Relaxed point defects in TlZnAsO5 (Pnnm)

Each is one defect in a periodic cell, named by the atoms that it adds and removes. Nearby atoms may have rearranged, and its site needn't be the most stable one. Unless it was free, the lattice is the bulk crystal's, which may come from another functional.

One Zn vacancy (As8O40Tl8Zn7), relaxed in r2SCAN:
63
Lattice="0 8.5735 -6.507 0 -8.5735 -6.507 -8.5925 0 6.507" pbc="T T T"
As -2.147 -2.098 -9.729
O -0.601 -1.327 -9.748
Zn -3.222 1.15 -9.686
O -3.28 -0.847 -9.588
O -2.174 -3.082 -8.329
Tl -0.047 0.036 -8.037
O -2.044 1.39 -7.935
O -0.641 -5.886 -6.507
O -4.907 -2.955 -6.507
Zn -1.142 -2.911 -6.507
O -1.088 -1.022 -6.507
As -2.114 2.294 -6.507
O -3.662 3.05 -6.507
O -0.991 3.569 -6.507
Zn -1.157 5.534 -6.507
O -0.643 7.394 -6.507
O -2.244 -7.594 -5.083
O -6.51 -1.17 -5.117
O -2.044 1.39 -5.08
Tl -0.047 0.036 -4.978
Tl -8.531 0.027 -4.911
Tl -4.259 -4.264 -4.788
Tl -4.436 4.24 -4.797
O -2.174 -3.082 -4.686
O -2.288 5.613 -4.668
O -6.254 2.913 -4.565
O -3.28 -0.847 -3.426
O -3.505 -5.539 -3.271
O -5.116 -3.03 -3.266
As -2.147 -2.098 -3.286
O -0.601 -1.327 -3.267
Zn -3.222 1.15 -3.329
Zn -5.421 -1.184 -3.157
O -7.934 1.301 -3.226
O -3.505 3.034 -3.237
O -5.116 5.544 -3.242
O -5.271 0.758 -3.078
As -6.361 2.064 -3.149
O -6.254 -5.661 -1.943
O -2.288 -2.961 -1.84
Tl -4.436 -4.333 -1.71
O -6.287 2.987 -1.724
Tl -4.259 4.31 -1.72
O -6.629 -1.258 -1.404
O -2.244 0.98 -1.425
O -6.51 7.403 -1.391
O -8.22 -6.914 0
O -7.852 -3.364 0
O -5.104 -3.038 0
As -6.631 -2.229 0
O -7.868 1.31 0
As -2.215 1.864 0
Zn -7.48 3.167 0
O -3.282 3.179 0
O -7.58 5.169 0
As -6.446 6.423 0
O -6.629 -1.258 1.404
O -6.287 2.987 1.723
O -5.271 0.758 3.077
As -6.361 2.064 3.148
Zn -5.421 -1.184 3.156
O -7.934 1.301 3.225
Tl -8.531 0.027 4.91
